Relaxed crystal structures

GeRu2O6 (Immm), relaxed in r2SCAN:
{"group": "Immm", "cell": {"a": 3.388, "b": 4.777, "c": 10.106}, "sites": [["Ge", "2a", 0, 0, 0], ["Ru", "4i", 0, 0, 0.3342], ["O", "4h", 0, 0.2493, 0.5], ["O", "8l", 0, 0.2501, 0.1667]]}

GeRu2O6 (P42/mnm), relaxed in r2SCAN:
{"group": "P4_2/mnm", "cell": {"a": 4.472, "c": 9.153}, "sites": [["Ge", "2a", 0, 0, 0], ["Ru", "4e", 0, 0, 0.3314], ["O", "4f", 0.3007, 0.3007, 0], ["O", "8j", 0.3083, 0.3083, 0.3387]]}

GeRu2O6 (P21/c), relaxed in r2SCAN:
{"group": "P2_1/c", "cell": {"a": 9.131, "b": 4.483, "c": 5.394, "beta": 124.1}, "sites": [["Ge", "2a", 0, 0, 0], ["Ru", "4e", 0.3289, 0.0039, 0.0032], ["O", "4e", 0.094, 0.2992, 0.3095], ["O", "4e", 0.4343, 0.307, 0.3037], ["O", "4e", 0.7766, 0.3133, 0.3026]]}

GeRu2O6 (P-421m), relaxed in r2SCAN:
{"group": "P-42_1m", "cell": {"a": 4.472, "c": 36.417}, "sites": [["Ge", "2c", 0, 0.5, 0.0195], ["Ge", "2c", 0, 0.5, 0.9413], ["Ge", "2c", 0, 0.5, 0.0977], ["Ge", "2c", 0, 0.5, 0.863], ["Ru", "2c", 0, 0.5, 0.1789], ["Ru", "2c", 0, 0.5, 0.7792], ["Ru", "2c", 0, 0.5, 0.2646], ["Ru", "2c", 0, 0.5, 0.693], ["Ru", "2c", 0, 0.5, 0.35], ["Ru", "2c", 0, 0.5, 0.6072], ["Ru", "2c", 0, 0.5, 0.4357], ["Ru", "2c", 0, 0.5, 0.5215], ["O", "4e", 0.3072, 0.8072, 0.0196], ["O", "4e", 0.307, 0.807, 0.9414], ["O", "4e", 0.3067, 0.8067, 0.0979], ["O", "4e", 0.3037, 0.8037, 0.8635], ["O", "4e", 0.3089, 0.8089, 0.1776], ["O", "4e", 0.3051, 0.8051, 0.7786], ["O", "4e", 0.3047, 0.8047, 0.2639], ["O", "4e", 0.3046, 0.8046, 0.6929], ["O", "4e", 0.3047, 0.8047, 0.3499], ["O", "4e", 0.3049, 0.8049, 0.6071], ["O", "4e", 0.305, 0.805, 0.4357], ["O", "4e", 0.3049, 0.8049, 0.5214]]}

GeRu2O6 (Pbcn), relaxed in r2SCAN:
{"group": "Pbcn", "cell": {"a": 13.374, "b": 5.488, "c": 4.915}, "sites": [["Ge", "4c", 0, 0.1373, 0.25], ["Ru", "8d", 0.1648, 0.3656, 0.7535], ["O", "8d", 0.082, 0.3726, 0.411], ["O", "8d", 0.0752, 0.114, 0.9279], ["O", "8d", 0.2537, 0.1259, 0.5921]]}

GeRu2O6 (Cmmm), relaxed in r2SCAN:
{"group": "Cmmm", "cell": {"a": 19.037, "b": 6.331, "c": 3.042}, "sites": [["Ge", "2a", 0, 0, 0], ["Ge", "2c", 0.5, 0, 0.5], ["Ru", "4g", 0.3323, 0, 0], ["Ru", "4h", 0.1644, 0, 0.5], ["O", "4g", 0.0981, 0, 0], ["O", "4g", 0.2316, 0, 0], ["O", "4g", 0.4373, 0, 0], ["O", "4j", 0, 0.1949, 0.5], ["O", "8q", 0.1657, 0.3023, 0.5]]}

GeRu2O6 (P21/c), relaxed in r2SCAN:
{"group": "P2_1/c", "cell": {"a": 34.807, "b": 4.479, "c": 5.397, "beta": 119.96}, "sites": [["Ge", "4e", 0.0394, -0.0009, -0.2259], ["Ge", "4e", 0.1181, 0.0036, 0.3241], ["Ru", "4e", 0.2008, 0.0025, -0.1013], ["Ru", "4e", 0.2866, -0.4997, 0.0011], ["Ru", "4e", 0.3719, -0.0001, 0.1014], ["Ru", "4e", 0.4573, 0, -0.2997], ["O", "4e", 0.0632, 0.1931, 0.1329], ["O", "4e", 0.0154, 0.6923, 0.9142], ["O", "4e", 0.1421, 0.3006, 0.1803], ["O", "4e", 0.0945, 0.6937, 0.4645], ["O", "4e", 0.227, 0.1928, 0.2792], ["O", "4e", 0.174, 0.8138, 0.5168], ["O", "4e", 0.3126, 0.3056, 0.381], ["O", "4e", 0.2601, 0.6938, 0.6213], ["O", "4e", 0.3981, 0.1948, 0.4806], ["O", "4e", 0.3456, 0.805, 0.7202], ["O", "4e", 0.4835, 0.1945, 0.0803], ["O", "4e", 0.4311, 0.6945, 0.8201]]}

GeRu2O6 (P-421m), relaxed in r2SCAN:
{"group": "P-42_1m", "cell": {"a": 4.469, "c": 9.145}, "sites": [["Ge", "2c", 0, 0.5, 0.0778], ["Ru", "2c", 0, 0.5, 0.7539], ["Ru", "2c", 0, 0.5, 0.4109], ["O", "4e", 0.3029, 0.8029, 0.0761], ["O", "4e", 0.3091, 0.8091, 0.7596], ["O", "4e", 0.3071, 0.8071, 0.4145]]}

GeRu2O6 (P2/c), relaxed in r2SCAN:
{"group": "P2/c", "cell": {"a": 4.477, "b": 9.144, "c": 8.928, "beta": 90.03}, "sites": [["Ge", "2a", 0, 0, 0], ["Ge", "2f", 0.5, 0.1605, 0.25], ["Ru", "4g", -0.003, 0.3285, 0.0004], ["Ru", "2f", 0.5, 0.4935, 0.25], ["Ru", "2f", 0.5, 0.8368, 0.25], ["O", "4g", 0.3029, 0.0073, 0.1513], ["O", "4g", 0.3095, 0.3228, 0.1542], ["O", "4g", 0.3088, 0.6679, 0.1528], ["O", "4g", 0.2, 0.1578, 0.4039], ["O", "4g", 0.1924, 0.4982, 0.4032], ["O", "4g", 0.1858, 0.8414, 0.4015]]}

GeRu2O6 (P-421m), no spin, relaxed in r2SCAN:
{"group": "P-42_1m", "cell": {"a": 4.456, "c": 36.411}, "sites": [["Ge", "2c", 0, 0.5, 0.0196], ["Ge", "2c", 0, 0.5, 0.9412], ["Ge", "2c", 0, 0.5, 0.098], ["Ge", "2c", 0, 0.5, 0.8628], ["Ru", "2c", 0, 0.5, 0.1795], ["Ru", "2c", 0, 0.5, 0.7788], ["Ru", "2c", 0, 0.5, 0.2645], ["Ru", "2c", 0, 0.5, 0.6928], ["Ru", "2c", 0, 0.5, 0.3501], ["Ru", "2c", 0, 0.5, 0.6071], ["Ru", "2c", 0, 0.5, 0.4358], ["Ru", "2c", 0, 0.5, 0.5214], ["O", "4e", 0.3068, 0.8068, 0.0196], ["O", "4e", 0.3067, 0.8067, 0.9413], ["O", "4e", 0.3062, 0.8062, 0.0981], ["O", "4e", 0.3027, 0.8027, 0.8631], ["O", "4e", 0.3068, 0.8068, 0.1782], ["O", "4e", 0.3065, 0.8065, 0.7785], ["O", "4e", 0.3065, 0.8065, 0.2644], ["O", "4e", 0.3057, 0.8057, 0.6926], ["O", "4e", 0.3059, 0.8059, 0.3501], ["O", "4e", 0.3059, 0.8059, 0.6071], ["O", "4e", 0.3058, 0.8058, 0.4357], ["O", "4e", 0.3055, 0.8055, 0.5214]]}
